Ti5Mo4 (P-3m1)

This crystal was built from Nb5Mo4 (P-3m1; itself a constructed crystal) by replacing Nb by Ti.

r2SCAN: meta-GGA DFT, gave the structure
HSE06: hybrid DFT, relaxed for itself
PBEsol: plane-wave DFT, relaxed for itself
PET-OMat-S: machine-learned potential, relaxed for itself

Computing times, on virtual CPUs of a shared AMD EPYC server
Method | k-points | One run
r2SCAN | 8×8×4 | 48 s on 1 CPU
PBEsol | 8×8×4 | 25 s on 1 CPU
r2SCAN+SOC | 8×8×4 | 1.9 min on 1 CPU
HSE06 | 8×8×4 | 67 s on 6 CPUs
HISS | 8×8×4 | 84 s on 6 CPUs
PET-OMat-S | n/a | under 1 s on 1 CPU
One run is the wall time to compute the 9-atom cell from scratch, at fixed geometry with those k-points, plus any analysis of its bands, orbitals and charges, which differs between methods.

HSE06 tends to make a metal's bands too wide and its moments too large, so a GGA is often nearer to measurement. The density of states is a broadened average over interpolated bands, and can be 20% or more from the value at the Fermi level itself.

Property | Method and value
Formation energy (eV/atom) | r2SCAN gives −0.077, HSE06 gives −0.044, PBEsol gives −0.089, PET-OMat-S gives −0.077
Volume per atom (Å³) | r2SCAN gives 16.08, HSE06 gives 15.98, PBEsol gives 15.60, PET-OMat-S gives 16.17
Bulk modulus (GPa) | r2SCAN gives 161, PBEsol gives 167, PET-OMat-S gives 149
Density of states at E_F (states/eV per atom) | r2SCAN gives 1.08, HSE06 gives 0.78, PBEsol gives 1.22
Shear modulus (GPa) | r2SCAN gives 46, PBEsol gives 46, PET-OMat-S gives 23
Debye temperature from elasticity (K) | r2SCAN gives 338, PBEsol gives 336, PET-OMat-S gives 241

It has no band gap in r2SCAN, and the states at the Fermi level are mainly Ti d and Mo d. It has none in HSE06 or HISS either.

At 0 K, PBEsol finds no imaginary vibration at the zone centre.

data_Ti5Mo4
_symmetry_space_group_name_H-M 'P-3m1'
_symmetry_Int_Tables_number 164
_cell_length_a 4.586
_cell_length_b 4.586
_cell_length_c 7.943
_cell_angle_alpha 90
_cell_angle_beta 90
_cell_angle_gamma 120
loop_
_atom_site_label
_atom_site_fract_x
_atom_site_fract_y
_atom_site_fract_z
Ti1 0 0 0
Ti2 0.3333 0.6667 0.2136
Ti3 0.6667 0.3333 0.4188
Mo1 0 0 0.3445
Mo2 0.6667 0.3333 0.1025